Relaxed structures from a DFT study of the 180° domain wall on (010) in polar orthorhombic (Pca21) HfO2

They can include metastable forms and reference structures, such as a clean host or a free molecule. Learned potentials proposed many of the starting structures, and made any amorphous part.

The unit cell (HfO2), relaxed in r2SCAN+rVV10:
{"group": "Pca2_1", "cell": {"a": 5.231, "b": 4.867, "c": 5.095}, "sites": [["Hf", "4a", 0.0348, 0.7704, 0.9996], ["O", "4a", 0.128, 0.5773, 0.6292], ["O", "4a", 0.2377, 0.047, 0.2512]]}

The unit cell (HfO2), relaxed in LDA:
{"group": "Pca2_1", "cell": {"a": 5.182, "b": 4.828, "c": 5.051}, "sites": [["Hf", "4a", 0.0353, 0.771, 0.0002], ["O", "4a", 0.1277, 0.5781, 0.6299], ["O", "4a", 0.2386, 0.0481, 0.2498]]}

The unit cell (HfO2), relaxed in HSE06:
{"group": "Pca2_1", "cell": {"a": 5.245, "b": 4.883, "c": 5.112}, "sites": [["Hf", "4a", 0.0347, 0.7694, 0.9972], ["O", "4a", 0.1312, 0.5735, 0.6334], ["O", "4a", 0.235, 0.0436, 0.2494]]}

The unit cell (HfO2), relaxed in r2SCAN:
{"group": "Pca2_1", "cell": {"a": 5.246, "b": 4.879, "c": 5.11}, "sites": [["Hf", "4a", 0.0348, 0.7699, 0.9985], ["O", "4a", 0.1296, 0.5751, 0.6312], ["O", "4a", 0.2359, 0.0453, 0.2502]]}

The unit cell (HfO2), relaxed in PBEsol:
{"group": "Pca2_1", "cell": {"a": 5.228, "b": 4.867, "c": 5.095}, "sites": [["Hf", "4a", 0.0352, 0.7704, 0.9995], ["O", "4a", 0.1287, 0.5766, 0.6307], ["O", "4a", 0.2373, 0.0469, 0.2498]]}
